Relaxed point defects in Ag2GeS3 (Cmc21)

Each is one defect in a periodic cell, named by the atoms that it adds and removes. Nearby atoms may have rearranged, and its site needn't be the most stable one. Unless it was free, the lattice is the bulk crystal's, which may come from another functional.

Mn in place of one Ge atom (Ag16Ge7MnS24, charge +3, atomic moments summing to 2.1 μB), loosely relaxed in r2SCAN:
48
Lattice="0 7.0404 -6.4509 0 7.0404 6.4509 11.814 0 0" pbc="T T T"
S 5.897 8.08 -4.302
S 4.057 4.88 -4.01
S 7.748 4.903 -4.022
S 10.015 8.432 -3.977
S 1.777 8.468 -3.951
Ge 5.899 5.949 -3.438
Mn 11.791 9.507 -3.326
Ag 1.963 6.087 -3.249
Ag 9.854 6.074 -3.24
Ag 3.982 9.513 -3.199
Ag 7.822 9.501 -3.226
S 5.914 6.01 -1.093
S 0.01 2.521 -1.031
S 11.808 9.514 -0.996
S 1.87 5.715 -0.784
S 9.956 5.698 -0.785
S 4.032 2.158 -0.725
S 7.79 2.162 -0.722
S 4.029 9.152 -0.734
S 7.805 9.154 -0.749
S 1.858 12.68 -0.739
S 9.974 12.674 -0.749
Ge 5.909 1.127 -0.198
Ge 0.009 4.664 -0.208
Ge 5.918 8.141 -0.216
Ge 0.007 11.617 -0.143
Ag 4.051 4.569 0.013
Ag 7.758 4.56 0.033
Ag 4.079 11.552 -0.042
Ag 7.728 11.55 -0.041
Ag 1.9 0.945 0.091
Ag 9.935 0.945 0.056
Ag 1.788 8.05 0.104
Ag 10.019 8.024 0.111
S 0.004 4.498 2.094
S 5.909 8.049 2.138
S -0.001 11.604 2.207
S 4.019 4.878 2.491
S 7.783 4.886 2.503
S 1.847 8.41 2.535
S 9.94 8.431 2.534
Ge 5.901 5.916 3.012
Ge 11.807 9.48 3.084
Ag 1.783 6.01 3.23
Ag 10.029 6.022 3.225
Ag 4.054 9.54 3.247
Ag 7.756 9.575 3.257
S 5.908 6.042 5.358

Mn in place of one Ge atom (Ag16Ge7MnS24, charge +1, atomic moments summing to 2.1 μB), loosely relaxed in r2SCAN:
48
Lattice="0 7.0404 -6.4509 0 7.0404 6.4509 11.814 0 0" pbc="T T T"
S 5.904 8.058 -4.284
S 4.071 4.877 -3.997
S 7.741 4.885 -4.009
S 1.783 8.433 -3.958
S 10.035 8.439 -3.97
Ge 5.908 5.926 -3.421
Ag 1.957 6.061 -3.265
Ag 9.869 6.063 -3.272
Mn 0.001 9.523 -3.323
Ag 3.99 9.472 -3.225
Ag 7.821 9.464 -3.244
S 5.918 6.025 -1.073
S 11.811 2.525 -1.025
S -0.001 9.537 -0.989
S 1.852 5.689 -0.781
S 9.963 5.71 -0.786
S 4.034 2.157 -0.717
S 7.758 2.169 -0.711
S 4.026 9.143 -0.725
S 7.781 9.161 -0.737
S 1.838 12.687 -0.739
S 9.976 12.691 -0.731
Ge 5.898 1.133 -0.183
Ge 11.809 4.673 -0.197
Ge 5.91 8.157 -0.195
Ge 0 11.638 -0.131
Ag 4.058 11.561 -0.059
Ag 7.735 11.588 -0.07
Ag 9.901 0.982 0.044
Ag 4.068 4.584 -0.01
Ag 7.772 4.599 0.022
Ag 1.887 0.977 0.057
Ag 1.774 8.049 0.078
Ag 10.019 8.07 0.074
S 11.804 4.531 2.096
S 5.919 8.011 2.157
S 0 11.602 2.222
S 4.04 4.864 2.502
S 7.791 4.874 2.53
S 1.855 8.429 2.535
S 9.955 8.437 2.531
Ge 5.909 5.878 3.038
Ge 0.001 9.465 3.087
Ag 1.785 6.003 3.205
Ag 10.055 6.029 3.22
Ag 4.09 9.511 3.226
Ag 7.727 9.535 3.24
S 5.894 6.046 5.387

Mn in place of one Ge atom (Ag16Ge7MnS24, charge -1, atomic moments summing to 3.7 μB), relaxed in r2SCAN:
48
Lattice="0 7.0404 -6.4509 0 7.0404 6.4509 11.814 0 0" pbc="T T T"
S 5.91 8.053 -4.271
S 4.086 4.852 -3.977
S 7.742 4.858 -3.977
S 1.753 8.328 -3.97
S 10.083 8.354 -3.998
Ge 5.911 5.907 -3.425
Ag 1.894 5.976 -3.268
Ag 9.922 6.006 -3.285
Ag 3.904 9.413 -3.27
Ag 7.925 9.412 -3.277
Mn 0.014 9.566 -3.337
S 0.006 2.58 -1.051
S 5.913 6.011 -1.074
S 0.002 9.59 -0.951
S 1.868 5.712 -0.758
S 9.95 5.728 -0.772
S 4.052 2.151 -0.701
S 7.751 2.156 -0.702
S 4.045 9.171 -0.726
S 7.762 9.171 -0.736
S 1.829 12.721 -0.731
S 9.979 12.722 -0.718
Ge 5.904 1.125 -0.169
Ge 11.81 4.735 -0.173
Ge 5.905 8.155 -0.21
Ag 4.022 11.594 -0.056
Ag 7.778 11.597 -0.056
Ge -0.001 11.657 -0.134
Ag 1.813 1.04 0.016
Ag 9.994 1.049 -0.012
Ag 4.049 4.576 0.016
Ag 7.787 4.586 0.017
Ag 1.781 8.092 0.061
Ag 10.026 8.099 0.06
S 11.794 4.636 2.075
S 5.904 8.013 2.145
S -0.001 11.587 2.208
S 4.05 4.844 2.536
S 7.761 4.844 2.541
S 1.847 8.425 2.562
S 9.954 8.444 2.555
Ge 5.905 5.879 3.039
Ge 11.811 9.473 3.087
Ag 1.806 5.984 3.203
Ag 9.99 6.009 3.219
Ag 4.089 9.496 3.239
Ag 7.707 9.509 3.246
S 5.905 6.035 5.392

Mn in place of one Ge atom (Ag16Ge7MnS24, charge -3, atomic moments summing to 3.8 μB), relaxed in r2SCAN:
48
Lattice="0 7.0404 -6.4509 0 7.0404 6.4509 11.814 0 0" pbc="T T T"
S 5.902 8.032 -4.23
S 1.903 8.349 -4.005
S 9.897 8.36 -4.011
S 4.059 4.825 -3.839
S 7.753 4.822 -3.83
Ge 5.905 5.9 -3.386
Ag 3.976 9.528 -3.363
Ag 7.827 9.545 -3.369
Mn 11.808 9.472 -3.373
Ag 9.984 6.042 -3.27
Ag 1.831 6.036 -3.245
S 0.003 2.589 -1.057
S 5.905 6.129 -1.081
S 7.797 9.256 -0.852
S 0.001 9.542 -0.932
S 9.945 5.712 -0.761
S 4.004 9.258 -0.842
S 1.81 12.719 -0.765
S 10.012 12.718 -0.763
S 4.099 2.087 -0.715
S 7.723 2.088 -0.715
S 1.877 5.702 -0.749
S 5.917 12.929 -0.694
Ge 5.901 8.338 -0.281
Ge 0.005 11.621 -0.163
Ge 5.912 1.002 -0.097
Ag 7.7 4.556 -0.059
Ge -0.001 4.743 -0.14
Ag 10.016 1.041 -0.005
Ag 1.803 1.05 -0.003
Ag 4.126 4.544 -0.046
Ag 1.849 8.096 0.064
Ag 9.953 8.103 0.06
Ag 3.91 11.58 0.094
Ag 7.919 11.573 0.102
S 5.9 8.084 1.955
S 11.809 4.62 2.084
S 0 11.578 2.19
S 7.719 4.886 2.449
S 4.098 4.879 2.456
S 1.86 8.42 2.58
S 9.947 8.432 2.575
Ag 1.898 5.934 3.141
Ag 9.914 5.945 3.139
Ge 11.812 9.463 3.081
Ge 5.907 5.996 3.164
Ag 4.191 9.419 3.238
Ag 7.608 9.419 3.243

Mn in place of one Ge atom (Ag16Ge7MnS24, charge -2, atomic moments summing to 4.5 μB), loosely relaxed in r2SCAN:
48
Lattice="0 7.0404 -6.4509 0 7.0404 6.4509 11.814 0 0" pbc="T T T"
S 5.89 8.007 -4.298
S 4.068 4.84 -3.968
S 7.742 4.837 -3.965
S 1.943 8.383 -3.958
S 9.848 8.377 -3.971
Ge 5.906 5.882 -3.438
Mn 11.797 9.46 -3.373
Ag 1.856 6.037 -3.29
Ag 9.953 6.035 -3.29
Ag 7.767 9.493 -3.254
Ag 4.022 9.5 -3.233
S 0.008 2.581 -1.05
S 5.911 6.025 -1.077
S 0.002 9.553 -0.937
S 1.87 5.711 -0.783
S 9.954 5.716 -0.778
S 4.049 2.13 -0.706
S 7.767 2.129 -0.704
S 4.051 9.185 -0.707
S 7.761 9.181 -0.725
S 1.817 12.717 -0.743
S 10.005 12.721 -0.739
Ge 5.908 1.12 -0.176
Ge 0.004 4.738 -0.157
Ge 5.908 8.171 -0.2
Ge 0.004 11.615 -0.143
Ag 4.033 4.561 -0.014
Ag 7.79 4.565 -0.016
Ag 4.017 11.622 -0.049
Ag 7.814 11.614 -0.044
Ag 1.753 1.031 0.063
Ag 10.066 1.034 0.051
Ag 1.805 8.083 0.058
Ag 10.003 8.09 0.058
S -0.001 4.604 2.063
S 5.903 8.033 2.151
S 11.811 11.589 2.205
S 4.062 4.879 2.513
S 7.757 4.873 2.515
S 1.849 8.424 2.567
S 9.959 8.428 2.565
Ge 5.911 5.905 3.038
Ge 11.811 9.476 3.089
Ag 1.801 5.971 3.189
Ag 10.018 5.97 3.19
Ag 4.092 9.501 3.248
Ag 7.711 9.499 3.255
S 5.918 6.025 5.396

Mn in place of one Ge atom (Ag16Ge7MnS24, atomic moments summing to 2.9 μB), relaxed in r2SCAN:
48
Lattice="0 7.0404 -6.4509 0 7.0404 6.4509 11.814 0 0" pbc="T T T"
S 5.904 8.031 -4.269
S 4.078 4.848 -3.984
S 7.757 4.863 -3.985
S 1.77 8.384 -3.975
S 10.061 8.416 -4.002
Ge 5.913 5.889 -3.418
Ag 1.92 6.036 -3.279
Ag 9.908 6.076 -3.293
Ag 3.944 9.428 -3.251
Ag 7.865 9.416 -3.263
Mn 0.013 9.554 -3.314
S 5.915 6.022 -1.068
S 0.007 2.562 -1.029
S 0.004 9.549 -0.979
S 1.86 5.691 -0.792
S 9.952 5.7 -0.808
S 4.05 2.156 -0.705
S 7.749 2.164 -0.701
S 4.034 9.153 -0.728
S 7.776 9.164 -0.738
S 1.832 12.703 -0.736
S 9.979 12.706 -0.721
Ge 5.902 1.12 -0.164
Ge 11.809 4.72 -0.163
Ge 5.91 8.158 -0.203
Ge 0.001 11.645 -0.134
Ag 4.041 11.574 -0.054
Ag 7.752 11.592 -0.056
Ag 1.864 1.022 0.015
Ag 9.949 1.034 -0.011
Ag 4.055 4.586 0.004
Ag 7.78 4.601 0.028
Ag 1.785 8.045 0.079
Ag 10.017 8.046 0.076
S 11.79 4.629 2.097
S 5.911 7.996 2.151
S -0.001 11.604 2.217
S 4.043 4.848 2.52
S 7.778 4.85 2.541
S 1.851 8.44 2.543
S 9.95 8.463 2.535
Ge 5.908 5.865 3.039
Ge 11.811 9.479 3.088
Ag 1.808 6.003 3.203
Ag 9.993 6.041 3.23
Ag 4.1 9.49 3.237
Ag 7.694 9.515 3.251
S 5.899 6.039 5.392

Mn in place of one Ge atom (Ag16Ge7MnS24, charge +2, atomic moments summing to 1.3 μB), loosely relaxed in r2SCAN:
48
Lattice="0 7.0404 -6.4509 0 7.0404 6.4509 11.814 0 0" pbc="T T T"
S 5.899 8.08 -4.303
S 4.071 4.886 -4.003
S 7.74 4.904 -4.019
S 10.021 8.442 -3.968
S 1.772 8.481 -3.952
Ge 5.903 5.953 -3.427
Ag 1.966 6.096 -3.263
Ag 9.855 6.07 -3.255
Mn 11.79 9.515 -3.317
Ag 3.98 9.502 -3.213
Ag 7.808 9.492 -3.234
S 5.914 6.009 -1.081
S 0.007 2.516 -1.028
S 0.002 9.52 -0.993
S 1.857 5.7 -0.788
S 9.958 5.695 -0.786
S 4.032 2.155 -0.714
S 7.782 2.156 -0.721
S 4.026 9.144 -0.731
S 7.802 9.144 -0.742
S 1.846 12.677 -0.741
S 9.971 12.675 -0.744
Ge 5.906 1.128 -0.201
Ge 0.001 4.661 -0.204
Ge 5.916 8.146 -0.213
Ag 4.073 11.549 -0.05
Ge 0 11.626 -0.137
Ag 7.722 11.55 -0.053
Ag 4.059 4.576 0.002
Ag 7.752 4.567 0.024
Ag 1.888 0.944 0.084
Ag 9.936 0.949 0.058
Ag 1.782 8.039 0.099
Ag 10.037 8.031 0.101
S 0.008 4.504 2.102
S 5.91 8.042 2.141
S 0.004 11.613 2.214
S 4.036 4.878 2.497
S 7.785 4.885 2.513
S 1.851 8.418 2.539
S 9.95 8.441 2.535
Ge 5.908 5.909 3.024
Ge 11.812 9.48 3.083
Ag 1.789 6.009 3.217
Ag 10.04 6.025 3.216
Ag 4.064 9.535 3.244
Ag 7.746 9.562 3.244
S 5.902 6.036 5.37
